Relaxed structures: NaTaO3/La0.5Y0.5Al0.75Sc0.25O3 on SrTiO3(001)

Each layer is strained to the substrate's lattice, and an alloy is one ordered cell. In a superlattice, the layers' middles were held while the interfaces relaxed.

A superlattice of the two layers (Al8La5Na13O72Sc3Ta13Y6), relaxed in r2SCAN:
120
Lattice="5.524 0 0 0 5.524 0 0.0647 -0.0313 45.8777" pbc="T T T"
O 4.102 1.299 0.321
O 4.321 3.991 0.369
O 0.396 0.169 1.85
O 2.246 2.788 1.819
La 2.781 5.396 1.81
Y 5.483 2.472 1.885
O 4.485 3.921 3.424
O 4.004 1.108 3.466
Sc 2.773 2.777 3.787
Al 0.009 5.513 3.754
O 1.548 4.432 4.038
O 1.048 1.602 4.1
La 2.747 0.166 5.675
O 3.282 2.727 5.75
Y 0.043 3.026 5.694
O 5.147 5.325 5.661
O 1.208 1.563 7.164
O 1.528 4.275 7.218
Al 2.786 2.751 7.512
Al 0.024 5.513 7.512
O 4.043 1.226 7.805
O 4.363 3.939 7.86
Y 5.527 2.478 9.348
O 2.29 2.773 9.282
O 0.42 0.179 9.362
La 2.823 5.339 9.354
O 4.516 3.905 10.925
O 4.023 1.078 10.995
Sc 2.797 2.745 11.267
Al 0.035 5.507 11.267
O 1.571 4.412 11.54
O 1.079 1.584 11.61
La 2.772 0.151 13.181
Y 0.067 3.012 13.187
O 5.175 5.311 13.173
O 3.304 2.717 13.253
O 1.222 1.558 14.672
O 1.553 4.261 14.715
Al 2.805 2.742 15.026
Al 0.048 5.49 15.022
O 4.058 1.199 15.315
O 4.387 3.92 15.369
Y 5.537 2.451 16.836
O 2.318 2.771 16.797
O 0.465 0.143 16.856
La 2.855 5.324 16.91
O 4.11 1.134 18.419
O 4.535 3.904 18.453
Al 0.068 -0.001 18.74
Sc 2.807 2.707 18.779
O 1.09 1.58 19.065
O 1.531 4.353 19.101
Y 0.107 3.053 20.423
Na 2.754 0.161 20.559
O 5.126 5.358 20.694
O 3.389 2.632 20.782
O 1.141 1.61 22.205
O 1.535 4.244 22.238
Ta 5.511 0.053 22.568
Ta 2.823 2.784 22.622
O 4.363 3.928 22.926
O 3.932 1.132 22.952
O 0.473 0.066 24.519
O 2.399 2.81 24.548
Na 0.035 2.642 24.582
Na 2.835 5.378 24.618
O 4.048 1.211 26.194
O 4.367 3.971 26.185
Ta 2.821 2.73 26.487
Ta 0.069 5.495 26.461
O 1.622 4.303 26.746
O 1.276 1.536 26.756
Na 2.805 0.08 28.432
O 3.212 2.678 28.414
Na 0.087 2.848 28.432
O 5.213 5.435 28.407
O 1.269 1.525 30.086
O 1.622 4.287 30.086
Ta 2.827 2.731 30.357
Ta 0.065 5.493 30.357
O 4.031 1.175 30.628
O 4.384 3.937 30.628
O 0.444 0.034 32.297
Na 5.566 2.615 32.297
O 2.448 2.796 32.297
Na 2.85 5.377 32.297
O 4.031 1.175 33.966
O 4.384 3.937 33.966
Ta 2.827 2.731 34.237
Ta 0.065 5.493 34.237
O 1.269 1.525 34.508
O 1.622 4.287 34.508
Na 2.804 0.084 36.177
O 3.206 2.665 36.177
Na 0.088 2.846 36.177
O 5.21 5.427 36.177
O 1.268 1.518 37.836
O 1.616 4.278 37.841
Ta 2.821 2.725 38.087
Ta 0.065 5.487 38.159
O 4.025 1.178 38.388
O 4.367 3.933 38.392
O 2.41 2.779 40.036
Na 2.839 5.375 40.047
O 0.431 0.028 40.065
Na 5.543 2.594 40.055
O 4.02 1.163 41.72
O 4.352 3.934 41.706
Ta 2.802 2.716 41.915
Ta 5.557 5.474 42.092
O 1.276 1.497 42.278
O 1.596 4.245 42.266
Na 2.78 0.053 43.864
O 3.261 2.659 43.878
Na 0.084 2.818 43.93
O 5.22 5.407 43.976
O 1.347 1.44 45.61
O 1.615 4.273 45.607
Ta 2.791 2.719 45.704
Al 0.089 5.454 45.805
